Relaxed structures: Fd-3m SrPd2(111) on P6/mmm ZrB2(0001)

1 cell of SrPd2(111) on 3 of ZrB2(0001), with [1-10] along [1-100]; the film is strained by −1.1% and −1.1% in the plane and +1.1% along its normal. The learned potential PET-MAD placed the film on the substrate, for up to three pairs of terminations. DFT then relaxed up to 6 Å on each side of the interface, with the rest of the substrate held and the rest of the film rigid, and the same atoms of each slab alone.

The interface (24 B, 12 Pd, 6 Sr and 12 Zr atoms), relaxed in r2SCAN+rVV10:
54
Lattice="0 5.4812 0 -4.7469 -2.7406 0 0 0 40.32" pbc="T T F"
Zr -3.167 0.001 6.764
Zr -0.003 0.001 6.764
Zr -1.585 2.741 6.764
B -1.584 0.912 8.469
B -3.167 1.824 8.468
B -0.002 1.824 8.468
B -3.166 3.652 8.469
B -0.002 3.652 8.469
B -1.584 4.565 8.468
Zr -3.166 -0.001 10.278
Zr -0.002 -0.001 10.278
Zr -1.584 2.74 10.278
B -3.165 -1.827 12.033
B -1.582 -0.913 12.033
B -1.582 0.913 12.033
B -3.165 1.827 12.033
B 0 1.827 12.033
B 0 3.654 12.033
Zr -3.165 0 13.807
Zr 0 0 13.807
Zr -1.582 2.741 13.807
B -1.583 -0.914 15.578
B -1.582 0.914 15.577
B -3.164 1.828 15.577
B -0.001 1.828 15.58
B -3.163 3.654 15.58
B 0 3.653 15.578
Zr -4.746 -2.74 17.358
Zr -3.166 -0.002 17.357
Zr -1.582 2.741 17.376
B -3.178 -1.825 19.06
B -4.738 -0.924 19.061
B -1.578 -0.902 19.06
B -4.739 0.923 19.06
B -1.576 0.902 19.06
B -3.177 1.825 19.06
Pd -1.583 2.738 20.53
Sr -3.163 0.001 21.274
Pd -0.781 1.367 22.9
Pd -3.171 2.746 22.9
Pd -0.784 4.121 22.898
Sr -3.159 0.008 24.573
Pd -4.742 -2.735 25.176
Sr -1.577 2.747 25.665
Pd -3.95 -1.366 27.423
Pd -1.578 0.008 27.424
Pd -3.951 1.376 27.425
Sr -1.58 2.748 29.108
Pd -3.158 0.007 29.695
Sr -4.743 -2.733 30.243
Pd -2.358 1.39 31.964
Pd -0.004 2.751 31.964
Pd -2.361 4.112 31.963
Sr -4.735 -2.73 33.603

The strained slab of Fd-3m SrPd2(111) alone (12 Pd and 6 Sr atoms), relaxed in r2SCAN+rVV10:
18
Lattice="0 5.4812 0 -4.7469 -2.7406 0 0 0 25.92" pbc="T T F"
Pd -1.575 2.74 6.516
Sr -3.155 -0.001 6.754
Pd -0.774 1.364 8.676
Pd -3.167 2.745 8.677
Pd -0.776 4.123 8.675
Sr -3.155 0.007 10.293
Pd -4.737 2.746 10.941
Sr -1.574 2.744 11.472
Pd -3.947 -1.369 13.196
Pd -1.574 0.005 13.197
Pd -3.947 1.373 13.198
Sr -1.577 2.744 14.882
Pd -3.155 0.004 15.468
Sr -4.74 -2.736 16.016
Pd -2.354 1.387 17.737
Pd -0.001 2.748 17.737
Pd -2.357 4.109 17.736
Sr -4.731 2.748 19.376

The interface (24 B, 12 Pd, 6 Sr and 12 Zr atoms), relaxed in r2SCAN+rVV10:
54
Lattice="0 5.4812 0 -4.7469 -2.7406 0 0 0 40.96" pbc="T T F"
B -4.745 -0.916 6.751
B -1.583 0.911 6.751
B -3.162 1.825 6.751
B -3.165 3.652 6.751
B -0.001 3.652 6.751
B -1.58 4.566 6.751
Zr -3.165 -0.002 8.385
Zr -1.583 2.739 8.385
Zr -0.001 5.479 8.385
B -1.582 0.913 10.173
B -3.165 1.826 10.173
B 0 1.826 10.173
B -3.165 3.653 10.173
B 0 3.653 10.173
B -1.582 4.566 10.173
Zr -3.165 0 11.937
Zr 0 0 11.937
Zr -1.582 2.741 11.937
B -3.165 -1.827 13.711
B -1.582 -0.913 13.711
B -1.582 0.913 13.711
B -3.165 1.827 13.711
B 0 1.827 13.711
B 0 3.654 13.711
Zr -3.166 -0.002 15.477
Zr -4.745 2.738 15.479
Zr -1.582 2.743 15.478
B -1.582 0.912 17.242
B -1.585 -0.915 17.258
B -3.163 1.827 17.258
B 0 1.824 17.259
B -3.163 3.652 17.255
B -0.001 3.651 17.258
Zr -3.142 0.021 18.973
Zr -0.028 0.005 18.966
Zr -1.577 2.707 18.978
Pd -1.589 0.886 21.192
Sr -3.188 3.624 21.996
Pd -3.187 0.858 23.557
Pd -0.828 2.265 23.554
Pd -0.79 4.996 23.558
Sr -3.183 3.617 25.281
Pd -0.019 3.614 25.839
Sr -1.601 0.874 26.364
Pd -3.977 -0.498 28.099
Pd -3.977 2.242 28.097
Pd -1.604 3.615 28.097
Sr -1.607 0.874 29.782
Pd -3.185 3.615 30.369
Sr -0.022 3.615 30.916
Pd -2.384 -0.484 32.638
Pd -0.03 0.877 32.638
Pd -2.387 2.238 32.637
Sr -0.014 3.618 34.276
